Relaxed structures: Pnma MoGe2(001) on Im-3m W(110)

3 cells of MoGe2(001) on 9 of W(110), with [110] along [3-3-1]; the film is strained by +1.5% and −4.6% in the plane and +0.9% along its normal. The learned potential PET-MAD placed the film on the substrate, for up to three pairs of terminations. DFT then relaxed up to 6 Å on each side of the interface, with the rest of the substrate held and the rest of the film rigid, and the same atoms of each slab alone.

The strained slab of Pnma MoGe2(001) alone (36 Ge and 18 Mo atoms), relaxed in r2SCAN+rVV10:
54
Lattice="-6.3832 2.5792 0 -5.4713 -7.7376 0 0 0 25.6" pbc="T T F"
Ge -9.911 -3.822 6.699
Ge -3.926 -2.922 6.849
Ge -4.162 0.54 6.792
Mo -5.792 -1.351 7.038
Mo -5.448 -4.929 7.057
Mo -6.067 2.065 7.119
Ge -7.307 -3.375 7.206
Mo -8.616 -5.35 8.278
Mo -8.935 -1.856 8.28
Mo -2.848 -1.031 8.295
Ge -6.523 -6.744 8.629
Ge -7.138 0.158 8.586
Ge -5.06 -4.654 9.458
Ge -5.34 -1.476 9.454
Ge -5.458 2.123 9.517
Ge -9.444 -3.626 10.11
Ge -3.678 0.521 10.146
Ge -3.336 -2.825 10.171
Ge -7.487 -5.138 10.891
Ge -7.746 -1.75 10.895
Ge -1.684 -0.858 10.95
Mo -5.394 -6.598 11.315
Mo -5.988 0.28 11.315
Mo -5.655 -3.149 11.376
Mo -8.715 -3.589 12.65
Mo -2.636 -2.729 12.65
Mo -2.94 0.71 12.65
Ge -10.49 -5.593 12.982
Ge -4.411 -4.734 12.982
Ge -4.715 -1.295 12.982
Ge -6.065 -6.714 13.792
Ge -6.369 -3.275 13.792
Ge -6.673 0.164 13.792
Ge -7.9 -5.21 14.486
Ge -8.204 -1.771 14.486
Ge -2.125 -0.911 14.486
Ge -9.849 -3.751 15.326
Ge -3.77 -2.891 15.326
Ge -4.074 0.548 15.326
Mo -5.547 -4.893 15.632
Mo -5.851 -1.454 15.632
Mo -6.155 1.985 15.632
Mo -8.616 -5.322 16.944
Mo -8.92 -1.883 16.944
Mo -2.841 -1.023 16.944
Ge -6.548 -6.781 17.228
Ge -6.851 -3.342 17.228
Ge -7.155 0.097 17.228
Ge -4.875 -4.746 18.227
Ge -5.179 -1.307 18.227
Ge -5.483 2.132 18.227
Ge -9.274 -3.686 18.972
Ge -3.195 -2.826 18.972
Ge -3.498 0.613 18.972

The interface (36 Ge, 18 Mo and 54 W atoms), relaxed in r2SCAN+rVV10:
108
Lattice="-6.3832 2.5792 0 -5.4713 -7.7376 0 0 0 38.4" pbc="T T F"
W -7.294 -6.445 6.698
W -4.559 -6.445 6.698
W -8.206 -3.866 6.698
W -5.47 -3.866 6.698
W -2.735 -3.866 6.698
W -6.382 -1.287 6.698
W -3.647 -1.287 6.698
W -0.911 -1.287 6.698
W -4.559 1.292 6.698
W -5.47 -7.736 8.849
W -9.118 -5.157 8.849
W -6.382 -5.157 8.849
W -3.646 -5.157 8.849
W -7.294 -2.578 8.849
W -4.558 -2.578 8.849
W -1.823 -2.578 8.849
W -5.47 0.001 8.849
W -2.734 0.001 8.849
W -7.295 -6.448 11.077
W -4.559 -6.448 11.077
W -8.207 -3.869 11.077
W -5.471 -3.869 11.077
W -2.736 -3.869 11.077
W -6.383 -1.29 11.077
W -3.647 -1.29 11.077
W -0.912 -1.29 11.077
W -4.559 1.29 11.077
W -9.121 -5.165 13.305
W -6.38 -5.164 13.315
W -3.649 -5.158 13.311
W -7.295 -2.58 13.313
W -4.564 -2.577 13.322
W -8.203 -0.003 13.327
W -5.474 -0.002 13.323
W -2.737 -0.009 13.313
W -0.005 -0.001 13.318
W -7.314 -6.459 15.524
W -10.907 -3.876 15.541
W -8.229 -3.886 15.528
W -5.452 -3.864 15.526
W -4.572 1.296 15.545
W -9.116 -1.292 15.573
W -6.391 -1.294 15.579
W -3.654 -1.296 15.563
W -0.92 -1.288 15.566
W -6.321 -5.204 17.606
W -7.337 -2.694 17.694
W -5.446 0.035 17.744
W -2.792 0.018 17.706
W -11.804 -5.102 17.767
W -3.67 -5.12 17.824
W -4.537 -2.564 17.802
W -8.202 0.004 17.824
W -9.156 -5.172 17.906
Ge -6.549 -1.408 19.596
Ge -1.368 -0.737 19.732
Ge -7.236 -4.886 19.827
Ge -3.226 -2.926 20.105
Ge -3.39 0.861 20.14
Ge -9.168 -3.283 20.16
Ge -10.871 -5.462 21.078
Ge -4.907 -4.629 21.355
Ge -5.093 -1.186 21.455
Mo -7.24 0.185 21.535
Mo -6.563 -6.633 21.554
Mo -6.916 -3.105 21.579
Mo -4.093 0.732 22.73
Mo -9.89 -3.628 22.771
Mo -3.772 -2.78 22.792
Ge -7.806 -5.04 23.227
Ge -2.034 -0.743 23.21
Ge -8.119 -1.636 23.257
Ge -5.837 -6.526 23.994
Ge -6.131 -3.089 24.01
Ge -6.449 0.366 23.973
Ge -10.392 -5.449 24.638
Ge -4.612 -1.137 24.645
Ge -4.313 -4.602 24.655
Ge -8.747 -3.472 25.48
Ge -2.668 -2.612 25.48
Ge -2.972 0.827 25.48
Mo -6.669 -4.909 25.812
Mo -6.973 -1.47 25.812
Mo -0.894 -0.61 25.812
Mo -9.719 -5.337 27.115
Mo -3.64 -4.477 27.115
Mo -3.944 -1.038 27.115
Ge -5.434 -6.486 27.566
Ge -5.738 -3.047 27.566
Ge -6.042 0.392 27.566
Ge -7.428 -5.027 28.326
Ge -7.732 -1.589 28.326
Ge -1.653 -0.729 28.326
Ge -9.339 -3.522 29.028
Ge -3.26 -2.662 29.028
Ge -3.564 0.776 29.028
Mo -6.592 -6.653 30.168
Mo -6.896 -3.214 30.168
Mo -7.2 0.225 30.168
Ge -10.97 -5.515 30.415
Ge -4.891 -4.655 30.415
Ge -5.195 -1.216 30.415
Mo -9.698 -3.589 31.489
Mo -3.619 -2.729 31.489
Mo -3.923 0.71 31.489
Ge -7.808 -5.109 31.726
Ge -8.111 -1.67 31.726
Ge -2.032 -0.81 31.726

The strained slab of Pnma MoGe2(001) alone (36 Ge and 18 Mo atoms), relaxed in r2SCAN+rVV10:
54
Lattice="-6.3832 2.5792 0 -5.4713 -7.7376 0 0 0 25.6" pbc="T T F"
Ge -7.033 -4.962 6.565
Ge -7.333 -1.519 6.567
Ge -1.227 -0.655 6.574
Ge -8.993 -3.352 7.435
Ge -2.905 -2.484 7.43
Ge -3.212 0.937 7.435
Ge -4.909 -4.695 8.41
Ge -5.214 -1.253 8.41
Ge -5.515 2.187 8.414
Mo -6.581 -6.632 8.79
Mo -6.887 -3.194 8.786
Mo -7.189 0.246 8.789
Mo -9.876 -3.634 9.95
Mo -3.798 -2.774 9.945
Mo -4.1 0.663 9.948
Ge -7.807 -5.065 10.413
Ge -8.111 -1.626 10.412
Ge -2.03 -0.767 10.414
Ge -5.832 -6.538 11.201
Ge -6.137 -3.099 11.199
Ge -6.44 0.34 11.201
Ge -10.387 -5.47 11.837
Ge -4.309 -4.61 11.837
Ge -4.612 -1.172 11.836
Ge -8.751 -3.489 12.686
Ge -2.671 -2.63 12.686
Ge -2.975 0.809 12.686
Mo -6.673 -4.926 13.017
Mo -6.977 -1.487 13.017
Mo -0.898 -0.627 13.017
Mo -9.723 -5.354 14.32
Mo -3.643 -4.495 14.32
Mo -3.947 -1.056 14.32
Ge -5.438 -6.503 14.771
Ge -5.742 -3.064 14.771
Ge -6.046 0.375 14.771
Ge -7.432 -5.045 15.531
Ge -7.736 -1.606 15.531
Ge -1.657 -0.746 15.531
Ge -9.343 -3.54 16.233
Ge -3.264 -2.68 16.233
Ge -3.567 0.759 16.233
Mo -6.596 -6.67 17.373
Mo -6.9 -3.232 17.373
Mo -7.204 0.208 17.373
Ge -4.894 -4.672 17.62
Ge -5.198 -1.233 17.62
Ge -5.502 2.206 17.62
Mo -9.702 -3.606 18.694
Mo -3.623 -2.746 18.694
Mo -3.927 0.693 18.694
Ge -7.811 -5.126 18.931
Ge -8.115 -1.687 18.931
Ge -2.036 -0.828 18.931
